Relaxed structures from a DFT study of these cases:
- bulk tetragonal (P4mm) PbTiO3; stress-free
- bulk fcc Pd; stress-free
- a shorted capacitor of tetragonal (P4mm) PbTiO3 (001) between Pd(001) electrodes; 16 cation planes thick, ending in TiO2 below and PbO above, fcc Pd strained to fit the film, abrupt single-domain model

They can include metastable forms, forms that only their symmetry keeps from distorting, and reference structures, such as a clean host or a free molecule. Many lattices were held, and may come from another functional. Learned potentials proposed many of the starting structures, and made any amorphous part.

A periodic stack of film and electrode (24 O, 8 Pb, 10 Pd and 8 Ti atoms), relaxed in r2SCAN+rVV10 with its third lattice vector free:
50
Lattice="3.8785 0 0 0 3.8785 0 0 1.9393 44.0086" pbc="T T T"
O 0 1.939 1.598
O 1.939 3.879 1.598
Ti 1.939 1.939 1.919
O 1.939 1.939 3.7
Pb 0 3.879 4.124
O 0 1.939 5.748
O 1.939 3.879 5.748
Ti 1.939 1.939 6.064
O 1.939 1.939 7.845
Pb 0 3.879 8.27
O 0 1.939 9.894
O 1.939 3.879 9.894
Ti 1.939 1.939 10.209
O 1.939 1.939 11.99
Pb 0 3.879 12.414
O 0 1.939 14.039
O 1.939 3.879 14.039
Ti 1.939 1.939 14.353
O 1.939 1.939 16.134
Pb 0 3.879 16.558
O 0 1.939 18.183
O 1.939 3.879 18.183
Ti 1.939 1.939 18.497
O 1.939 1.939 20.278
Pb 0 3.879 20.703
O 0 1.939 22.328
O 1.939 3.879 22.328
Ti 1.939 1.939 22.642
O 1.939 1.939 24.423
Pb 0 3.879 24.855
O 0 1.939 26.482
O 1.939 3.879 26.482
Ti 1.939 1.939 26.804
O 1.939 1.939 28.597
Pb 0 3.879 29.022
Pd 1.939 1.939 31.414
Pd 0 3.879 31.613
Pd 0 1.939 33.489
Pd 1.939 3.879 33.491
Pd 1.939 1.939 35.457
Pd 0 3.879 35.465
Pd 0 1.939 37.427
Pd 1.939 3.879 37.418
Pd 1.939 1.939 39.424
Pd 0 3.879 39.42
O 1.939 1.939 41.484
O 0 3.879 41.49
Ti 1.939 3.879 41.796
O 1.939 3.879 43.572
Pb 0 1.939 43.971

A periodic stack of film and electrode (24 O, 8 Pb, 10 Pd and 8 Ti atoms), relaxed in r2SCAN+rVV10 with its third lattice vector free:
50
Lattice="3.8785 0 0 0 3.8785 0 0 1.9393 42.4323" pbc="T T T"
Pb 0 3.879 0.107
O 0 1.939 1.793
O 1.939 3.879 1.792
Ti 1.939 1.939 1.928
O 1.939 1.939 3.8
Pb 0 3.879 4.035
O 0 1.939 5.794
O 1.939 3.879 5.793
Ti 1.939 1.939 5.971
O 1.939 1.939 7.825
Pb 0 3.879 8.042
O 0 1.939 9.814
O 1.939 3.879 9.813
Ti 1.939 1.939 9.998
O 1.939 1.939 11.849
Pb 0 3.879 12.062
O 0 1.939 13.835
O 1.939 3.879 13.834
Ti 1.939 1.939 14.018
O 1.939 1.939 15.869
Pb 0 3.879 16.082
O 0 1.939 17.854
O 1.939 3.879 17.854
Ti 1.939 1.939 18.038
O 1.939 1.939 19.889
Pb 0 3.879 20.101
O 0 1.939 21.872
O 1.939 3.879 21.871
Ti 1.939 1.939 22.055
O 1.939 1.939 23.908
Pb 0 3.879 24.121
O 0 1.939 25.883
O 1.939 3.879 25.882
Ti 1.939 1.939 26.063
O 1.939 1.939 27.926
Pb 0 3.879 28.142
O 0 1.939 29.833
O 1.939 3.879 29.834
Ti 1.939 1.939 30.019
Pd 0 1.939 32.066
Pd 1.939 3.879 32.062
Pd 1.939 1.939 34.065
Pd 0 3.879 34.073
Pd 0 1.939 36.045
Pd 1.939 3.879 36.029
Pd 1.939 1.939 38.003
Pd 0 3.879 37.999
Pd 0 1.939 39.852
Pd 1.939 3.879 40.168
O 1.939 3.879 42.242
